Relaxed point defects in GeNi3Si5 (Cmce)

Each is one defect in a periodic cell, named by the atoms that it adds and removes. Nearby atoms may have rearranged, and its site needn't be the most stable one. Unless it was free, the lattice is the bulk crystal's, which may come from another functional.

P in place of one Ni atom (Ge16Ni47PSi80), relaxed in r2SCAN:
144
Lattice="0 -10.9793 0 0 16.4689 10.9783 -15.8098 24.7034 16.4674" pbc="T T T"
Ge -0.023 -3.577 0.849
Ge -0.039 -9.218 0.865
Ge -0.051 -0.874 1.763
Ge -0.028 -6.383 1.862
Ni -1.387 -2.762 2.758
Ni -1.389 2.759 2.755
Ge -0.025 -4.635 3.602
Ge -0.026 0.85 3.568
Si -2.674 -4.133 4.107
Si -2.654 -1.379 4.137
Si -2.661 1.361 4.116
Si -2.671 4.109 4.127
Ge -0.029 -1.877 4.607
Ge -0.026 3.613 4.626
Ni -1.373 0.002 5.508
Ni -4.004 2.745 5.489
Ni -1.373 5.487 5.47
Ni -3.999 8.234 5.489
Ge -0.026 1.877 6.352
Ge -0.029 7.367 6.371
Si -5.293 4.126 6.841
Si -5.303 6.869 6.848
Si -2.654 6.869 6.841
Si -5.292 1.369 6.857
Si -2.671 1.38 6.852
Si -2.661 4.129 6.862
Si -5.289 9.6 6.868
Si -2.674 9.622 6.871
Ge -0.026 4.64 7.411
Ge -0.025 10.125 7.376
Ni -6.584 2.747 8.225
Ni -1.389 2.731 8.223
Ni -4.013 5.492 8.202
Ni -6.615 8.232 8.232
Ni -1.387 8.252 8.22
Ni -4.007 10.979 8.238
Ge -0.028 11.872 9.116
Ge -0.051 6.363 9.215
Si -7.877 4.118 9.599
Si -5.282 4.113 9.601
Si -2.701 4.079 9.599
Si -7.9 6.857 9.62
Si -5.284 6.865 9.593
Si -2.704 6.875 9.567
Si -7.905 9.603 9.615
Si -5.309 9.616 9.604
Si -2.665 9.602 9.617
Si -5.296 12.341 9.607
Si -2.67 12.339 9.603
Si -7.896 12.357 9.595
Ge -0.023 9.067 10.129
Ge -0.039 14.708 10.113
Ni -9.18 13.732 10.947
Ni -9.18 8.226 11.01
Ni -4.022 8.259 10.97
Ni -6.62 10.979 10.978
Ni -1.375 10.979 10.978
Ni -4.022 13.7 10.986
Ni -6.575 16.469 10.978
Ni -1.56 16.469 10.978
Si -10.523 9.608 12.343
Si -5.296 9.617 12.35
Si -10.497 12.347 12.311
Si -7.905 12.356 12.342
Si -2.665 12.357 12.339
Si -10.492 15.107 12.313
Si -7.9 15.102 12.337
Si -10.529 17.838 12.347
Si -7.896 9.601 12.362
Si -2.67 9.619 12.354
Si -5.309 12.342 12.352
Si -5.284 15.093 12.363
Si -2.704 15.083 12.389
Si -7.877 17.84 12.357
Si -5.282 17.846 12.356
Si -2.701 17.88 12.358
Ni -11.768 13.723 13.627
Ni -9.203 10.972 13.708
Ni -4.007 10.979 13.719
Ni -6.615 13.726 13.725
Ni -9.192 16.477 13.71
Ni -11.838 19.214 13.697
Ni -6.584 19.211 13.731
Ni -4.013 16.466 13.755
Si -12.996 15.237 14.94
Si -12.999 12.188 14.962
Si -10.51 12.333 15.086
Si -7.923 12.354 15.089
Si -5.289 12.359 15.088
Si -10.511 15.111 15.08
Si -7.91 15.094 15.099
Si -5.303 15.09 15.108
Si -7.889 17.834 15.095
Si -5.293 17.833 15.115
Si -13.178 17.862 15.101
Si -10.485 17.881 15.077
Si -13.171 20.544 15.081
Si -10.494 20.545 15.079
Si -7.889 20.592 15.085
Si -5.292 20.59 15.1
Ni -6.611 16.45 16.482
Ni -11.767 16.582 16.462
Ni -14.491 19.214 16.467
Ni -9.152 19.214 16.467
Ni -11.767 21.846 16.473
Ni -6.611 21.977 16.452
P -13.81 24.703 16.467
Ni -9.235 24.703 16.467
Si -7.889 17.836 17.85
Si -13.178 20.566 17.834
Si -7.889 20.594 17.84
Si -7.91 23.333 17.835
Si -10.51 26.094 17.849
Si -7.923 26.073 17.846
Si -13.171 17.884 17.854
Si -10.494 17.882 17.856
Si -10.485 20.547 17.858
Si -10.511 23.317 17.855
Si -12.996 23.191 17.994
Si -12.999 26.24 17.972
Ni -11.838 19.214 19.237
Ni -14.477 21.927 19.227
Ni -9.192 21.95 19.225
Ni -14.473 27.473 19.236
Ni -9.203 27.456 19.227
Ni -11.768 24.704 19.308
Si -13.181 20.564 20.598
Si -10.529 20.59 20.587
Si -13.178 23.315 20.612
Si -10.492 23.32 20.622
Si -13.171 26.07 20.591
Si -10.497 26.08 20.624
Si -13.182 28.819 20.623
Si -10.523 28.819 20.592
Ni -14.491 24.703 21.929
Ni -11.829 27.448 21.957
Ni -14.491 30.193 21.984
Ni -11.835 32.938 21.957
Si -13.182 26.078 23.29
Si -13.171 28.827 23.322
Si -13.178 31.581 23.301
Si -13.181 34.332 23.315
Ni -14.473 27.423 24.677
Ni -14.477 32.969 24.686

P in place of one Ge atom (Ge15Ni48PSi80), relaxed in r2SCAN:
144
Lattice="0 -10.9793 0 0 16.4689 10.9783 -15.8098 24.7034 16.4674" pbc="T T T"
P 0 -9.113 0.872
Ge 0 -3.613 0.868
Ge 0 -6.344 1.879
Ge 0 -0.879 1.89
Ni -1.351 -2.745 2.747
Ni -1.321 2.729 2.692
Ge 0 -4.614 3.616
Ge 0 0.856 3.625
Si -2.65 -4.129 4.105
Si -2.648 -1.384 4.132
Si -2.637 1.361 4.093
Si -2.631 4.092 4.111
Ge 0 -1.876 4.628
Ge 0 3.607 4.609
Ni -1.35 -0.002 5.497
Ni -3.972 2.744 5.479
Ni -1.349 5.483 5.482
Ni -3.983 8.233 5.493
Ge 0 1.873 6.355
Ge 0 7.362 6.362
Si -2.641 6.872 6.85
Si -5.281 1.376 6.856
Si -2.644 1.387 6.855
Si -5.273 4.117 6.859
Si -2.647 4.125 6.872
Si -5.286 6.861 6.862
Si -5.281 9.608 6.864
Si -2.648 9.616 6.878
Ge 0 4.614 7.355
Ge 0 10.108 7.373
Ni -6.594 2.746 8.232
Ni -1.346 2.748 8.242
Ni -3.978 5.489 8.236
Ni -6.602 8.233 8.233
Ni -1.345 8.234 8.249
Ni -3.986 10.981 8.235
Ge 0 6.355 9.082
Ge 0 11.849 9.105
Si -7.901 4.115 9.604
Si -5.281 4.116 9.609
Si -2.629 4.124 9.629
Si -7.911 6.86 9.606
Si -5.283 6.859 9.603
Si -2.653 6.856 9.594
Si -7.9 9.608 9.607
Si -5.29 9.608 9.606
Si -2.649 9.597 9.616
Si -2.644 12.338 9.598
Si -7.907 12.353 9.605
Si -5.275 12.357 9.609
Ge 0 14.603 10.118
Ge 0 9.055 10.16
Ni -1.32 5.546 10.991
Ni -9.209 8.236 10.979
Ni -3.99 8.236 10.975
Ni -6.598 10.985 10.98
Ni -1.343 10.963 10.978
Ni -9.211 13.723 10.978
Ni -3.967 13.733 10.98
Ni -6.602 16.467 10.978
Si -10.529 9.61 12.345
Si -10.537 12.352 12.349
Si -5.279 12.356 12.348
Si -2.639 12.359 12.339
Si -7.903 17.842 12.35
Si -5.292 17.842 12.35
Si -2.665 17.856 12.335
Si -7.91 9.611 12.351
Si -5.283 9.608 12.352
Si -2.652 9.615 12.357
Si -7.903 12.352 12.352
Si -10.524 15.095 12.351
Si -7.908 15.094 12.35
Si -5.279 15.097 12.351
Si -2.636 15.124 12.361
Si -10.529 17.843 12.353
Ni -9.215 10.98 13.721
Ni -3.979 10.973 13.721
Ni -11.831 13.723 13.725
Ni -6.597 13.721 13.723
Ni -9.208 16.467 13.722
Ni -3.988 16.468 13.724
Ni -11.824 19.216 13.725
Ni -6.603 19.214 13.723
Si -7.909 12.349 15.093
Si -5.276 12.347 15.094
Si -13.181 12.359 15.118
Si -10.528 12.35 15.098
Si -13.157 15.09 15.083
Si -10.527 15.094 15.092
Si -7.899 15.094 15.095
Si -5.286 15.095 15.098
Si -13.16 17.831 15.105
Si -10.52 17.842 15.095
Si -7.909 17.843 15.096
Si -5.28 17.841 15.094
Si -13.166 20.572 15.087
Si -10.535 20.591 15.098
Si -7.903 20.588 15.094
Si -5.284 20.583 15.095
Ni -14.49 13.78 16.481
Ni -11.82 16.471 16.464
Ni -6.601 16.47 16.468
Ni -14.467 19.197 16.468
Ni -9.212 19.219 16.469
Ni -11.842 21.967 16.47
Ni -6.598 21.957 16.467
Ni -9.208 24.701 16.467
Si -13.158 17.85 17.846
Si -10.527 17.842 17.841
Si -7.9 17.845 17.84
Si -13.17 20.593 17.828
Si -10.531 20.591 17.838
Si -7.907 20.587 17.841
Si -10.531 23.331 17.84
Si -7.902 23.329 17.839
Si -13.145 26.091 17.824
Si -10.518 26.077 17.839
Si -7.907 26.076 17.839
Si -13.174 23.359 17.85
Ni -11.831 19.208 19.211
Ni -14.458 21.958 19.214
Ni -9.212 21.955 19.212
Ni -11.822 24.703 19.213
Ni -14.488 27.432 19.159
Ni -9.207 27.449 19.212
Si -13.16 20.574 20.573
Si -10.533 20.581 20.583
Si -13.162 23.319 20.599
Si -10.524 23.329 20.587
Si -13.173 26.064 20.56
Si -10.53 26.076 20.583
Si -13.178 28.795 20.579
Si -10.525 28.817 20.584
Ni -11.837 27.447 21.947
Ni -14.46 30.186 21.949
Ni -14.46 24.701 21.965
Ni -11.827 32.936 21.961
Si -13.166 26.09 23.323
Si -13.162 28.829 23.339
Si -13.169 31.575 23.317
Si -13.162 34.319 23.345
Ni -14.463 27.451 24.709
Ni -14.465 32.937 24.716

P in place of one Si atom (Ge16Ni48PSi79), relaxed in r2SCAN:
144
Lattice="0 -10.9793 0 0 16.4689 10.9783 -15.8098 24.7034 16.4674" pbc="T T T"
Ge -0.041 -9.102 0.867
Ge -0.007 -3.609 0.864
Ge -0.003 -6.363 1.877
Ni -1.349 -2.744 2.743
Ni -1.355 2.751 2.751
Ge -0.002 -4.625 3.61
Si -2.647 -4.126 4.105
Si -2.641 -1.383 4.126
Si -2.646 1.364 4.107
Si -2.644 4.108 4.132
Ge -0.003 -1.874 4.62
Ni -3.982 -2.743 5.486
Ni -1.351 0.001 5.486
Ni -3.982 2.744 5.491
Ni -1.35 5.495 5.49
Ge -0.002 1.88 6.352
Ge -0.007 7.369 6.353
Si -2.644 1.382 6.848
Si -2.646 6.875 6.848
Si -5.285 1.374 6.861
Si -5.278 4.118 6.863
Si -2.648 4.129 6.87
Si -5.285 6.865 6.858
Si -5.277 9.608 6.862
Si -2.651 9.619 6.869
Ge -0.001 4.623 7.367
Ge -0.008 10.113 7.367
Ni -6.597 2.745 8.234
Ni -1.351 2.743 8.228
Ni -3.981 5.491 8.231
Ni -6.598 8.236 8.233
Ni -1.357 8.237 8.228
Ni -3.981 10.98 8.234
Ge -0.002 6.359 9.104
Ge -0.007 11.851 9.098
Si -7.899 4.119 9.605
Si -5.284 4.118 9.606
Si -2.644 4.104 9.613
Si -7.908 6.863 9.606
Si -5.278 6.863 9.604
Si -2.649 6.853 9.592
Si -7.901 9.606 9.608
Si -5.285 9.606 9.607
Si -2.644 9.598 9.618
Si -2.65 12.345 9.594
Si -7.906 12.352 9.607
Si -5.279 12.35 9.605
Ge -0.009 9.106 10.11
Ni -6.597 5.492 10.979
Ni -1.355 5.484 10.972
Ni -9.21 8.232 10.98
Ni -3.983 8.236 10.978
Ni -6.597 10.978 10.98
Ni -1.355 10.986 10.979
Ni -9.204 13.726 10.978
Ni -3.983 13.725 10.978
Si -5.284 12.353 12.349
Si -2.646 12.366 12.34
Si -10.521 15.097 12.349
Si -5.284 17.843 12.349
Si -2.648 17.854 12.338
Si -10.521 9.606 12.353
Si -7.906 9.605 12.351
Si -5.278 9.608 12.353
Si -2.649 9.62 12.361
Si -10.522 12.352 12.353
Si -7.899 12.352 12.351
Si -7.906 15.099 12.351
Si -5.277 15.099 12.351
Si -2.646 15.106 12.359
Si -10.531 17.841 12.353
Si -7.901 17.841 12.352
Ni -9.203 10.976 13.725
Ni -3.981 10.981 13.724
Ni -11.822 13.717 13.713
Ni -6.596 13.725 13.721
Ni -9.21 16.469 13.725
Ni -3.977 16.47 13.721
Ni -11.832 19.209 13.72
Ni -6.596 19.211 13.724
Si -13.164 15.084 15.044
Si -13.162 12.335 15.103
Si -10.522 12.345 15.094
Si -7.905 12.349 15.095
Si -5.279 12.35 15.094
Si -10.536 15.093 15.098
Si -7.901 15.095 15.095
Si -5.283 15.097 15.094
Si -13.176 17.83 15.107
Si -10.528 17.836 15.1
Si -7.908 17.838 15.096
Si -5.277 17.838 15.095
Si -13.164 20.574 15.076
Si -10.527 20.576 15.09
Si -7.899 20.582 15.098
Si -5.284 20.585 15.098
Ni -11.834 16.476 16.466
Ni -6.597 16.467 16.468
Ni -14.471 19.228 16.46
Ni -9.208 19.208 16.467
Ni -11.823 21.939 16.457
Ni -6.597 21.958 16.469
Ni -14.45 24.694 16.461
Ni -9.207 24.698 16.463
Si -10.535 17.842 17.845
Si -7.899 17.841 17.841
Si -13.168 20.597 17.828
Si -10.518 20.586 17.839
Si -7.907 20.586 17.84
Si -13.159 23.294 17.847
Si -10.535 23.329 17.837
Si -7.9 23.331 17.839
P -13.165 26.09 17.826
Si -10.504 26.073 17.841
Si -7.907 26.075 17.84
Si -13.164 17.898 17.854
Ge -15.798 23.838 18.339
Ni -11.823 19.23 19.222
Ni -14.469 21.944 19.22
Ni -9.208 21.961 19.214
Ni -11.827 24.688 19.221
Ni -14.45 27.457 19.22
Ni -9.207 27.451 19.217
Ge -15.798 25.577 20.074
Si -13.163 20.576 20.583
Si -10.527 20.592 20.589
Si -13.172 23.315 20.599
Si -10.526 23.328 20.588
Si -13.159 26.066 20.615
Si -10.535 26.074 20.582
Si -13.161 28.814 20.601
Si -10.522 28.822 20.589
Ge -15.804 28.318 21.086
Ni -14.471 24.697 21.966
Ni -11.822 27.453 21.969
Ni -14.462 30.196 21.961
Ni -11.831 32.937 21.965
Si -13.167 26.085 23.317
Si -13.162 28.831 23.34
Si -13.169 31.576 23.322
Si -13.167 34.318 23.341
Ni -14.461 27.447 24.696
Ni -14.473 32.943 24.692
Ge -15.805 39.301 26.578
